Relaxed structures from a DFT study of Ge on Al's site next to a vacancy of N in AlN (P63mc)

They can include metastable forms, forms that only their symmetry keeps from distorting, and reference structures, such as a clean host or a free molecule. Many lattices were held, and may come from another functional. Learned potentials proposed many of the starting structures, and made any amorphous part.

A supercell with the defect (79 Al, 1 Ge and 79 N atoms), relaxed in r2SCAN:
159
Lattice="-12.4285 0 0 6.2142 -5.3817 9.9579 -1.5536 13.4542 0" pbc="T T T"
Al -12.416 1.776 0.001
Al -9.334 1.776 0.001
Al -6.22 1.788 0
Al -3.1 1.789 0.002
Al -10.877 4.48 0.006
Al -7.773 4.477 0
Al -1.548 4.478 0.002
Al -12.425 7.184 0.003
Al -9.329 7.182 0.003
Al -6.214 7.178 -0.001
Al -7.774 9.873 0
Al -4.656 9.874 0.002
Al -6.213 12.556 0.004
Ge -12.419 12.551 0.071
N -7.829 -0.903 1.902
N -4.661 -0.9 1.903
N -1.494 -0.904 1.905
N -9.361 1.739 1.908
N 0.038 1.741 1.909
N -6.226 1.781 1.902
N -3.094 1.781 1.904
N -10.877 4.478 1.904
N -7.783 4.47 1.899
N -4.657 4.481 1.897
N -1.54 4.471 1.902
N -9.336 7.193 1.9
N -6.216 7.178 1.899
N -3.093 7.19 1.898
N 0.003 7.194 1.902
N -10.904 9.93 1.899
N -7.777 9.876 1.897
N -4.653 9.875 1.899
N -1.524 9.93 1.903
Al -7.785 0.887 2.502
Al -4.661 0.896 2.49
Al -1.537 0.886 2.505
Al -9.337 3.561 2.49
Al -6.217 3.582 2.478
Al -3.101 3.581 2.485
Al 0.012 3.562 2.496
Al -10.88 6.278 2.489
Al -7.779 6.278 2.473
Al -4.653 6.283 2.474
Al -1.544 6.276 2.483
Al -9.341 8.997 2.483
Al -6.216 8.979 2.477
Al -3.088 8.995 2.482
Al 0.001 8.99 2.501
Al -7.79 11.667 2.489
Al -4.64 11.666 2.49
Al -10.877 0.805 2.604
Al -10.955 11.709 2.591
Al -1.479 11.709 2.6
N -6.215 -1.784 4.385
N -3.107 -1.783 4.386
N -7.772 0.896 4.403
N -4.66 0.899 4.391
N -1.55 0.895 4.406
N -9.323 3.584 4.387
N -6.214 3.582 4.374
N -3.102 3.584 4.383
N -0.003 3.586 4.395
N -7.773 6.277 4.37
N -4.655 6.276 4.37
N -1.548 6.277 4.381
N 1.549 6.274 4.386
N -9.329 8.972 4.377
N -6.214 8.981 4.373
N -3.1 8.971 4.376
N 0 8.972 4.401
N -9.288 -1.812 4.479
N -0.036 -1.814 4.485
N 1.553 0.939 4.489
Al -6.214 7.178 4.933
Al -7.753 -0.893 5.015
Al -4.661 -0.896 4.978
Al -1.57 -0.894 5.019
Al 1.553 -0.896 4.963
Al -9.311 1.807 5.019
Al -6.214 1.794 4.98
Al -3.107 1.795 4.984
Al -0.011 1.807 5.021
Al -7.767 4.481 4.956
Al -4.66 4.478 4.954
Al -1.554 4.487 4.977
Al 1.554 4.481 4.982
Al -9.326 7.177 4.957
Al -3.101 7.178 4.954
Al 0 7.173 4.982
Al -7.776 9.873 4.96
Al -4.653 9.873 4.959
Al -1.559 9.851 5.014
Al 1.558 9.853 5.013
N -4.662 4.475 6.847
N -6.213 7.176 6.819
N -3.099 7.182 6.848
N -6.223 -3.585 6.854
N -3.097 -3.584 6.854
N 0.001 -3.6 6.906
N 3.107 -3.6 6.905
N -7.757 -0.893 6.907
N -4.661 -0.901 6.882
N -1.565 -0.891 6.911
N 1.554 -0.897 6.891
N -6.211 1.793 6.88
N -3.11 1.796 6.885
N -0.011 1.801 6.913
N 3.119 1.801 6.911
N -7.764 4.477 6.851
N -1.556 4.488 6.881
N 1.556 4.485 6.884
N -9.327 7.18 6.852
N 0.001 7.171 6.883
Al -7.765 6.28 7.395
Al -4.659 6.278 7.389
Al -6.214 8.968 7.396
Al -6.209 -1.803 7.477
Al -3.112 -1.802 7.478
Al 0.002 -1.794 7.47
Al 3.106 -1.794 7.47
Al -7.759 0.899 7.487
Al -4.661 0.894 7.471
Al -1.562 0.901 7.49
Al 1.555 0.896 7.471
Al -6.213 3.591 7.455
Al -3.113 3.593 7.465
Al -0.002 3.597 7.48
Al 3.116 3.597 7.477
Al -1.559 6.283 7.466
Al 1.56 6.282 7.467
Al -3.112 8.964 7.467
Al 0.001 8.962 7.486
Al 3.113 8.964 7.468
N -4.661 -4.463 9.273
N -7.788 6.268 9.271
N -4.631 6.263 9.261
N -1.564 -4.49 9.369
N 1.555 -4.487 9.382
N 4.671 -4.49 9.37
N -6.209 -1.809 9.379
N -3.114 -1.809 9.38
N -0.002 -1.797 9.375
N 3.111 -1.798 9.375
N -4.663 0.894 9.373
N -1.561 0.899 9.387
N 1.557 0.901 9.376
N 4.668 0.896 9.384
N -6.213 3.596 9.361
N -3.116 3.595 9.371
N 0 3.598 9.379
N 3.118 3.6 9.379
N -1.56 6.286 9.372
N 1.562 6.287 9.373
Al -4.669 4.503 9.949
Al 1.556 -0.899 9.953
Al 3.113 1.8 9.957
Al 4.673 4.504 9.954
Al -3.123 7.173 9.952
Al 3.126 7.174 9.955
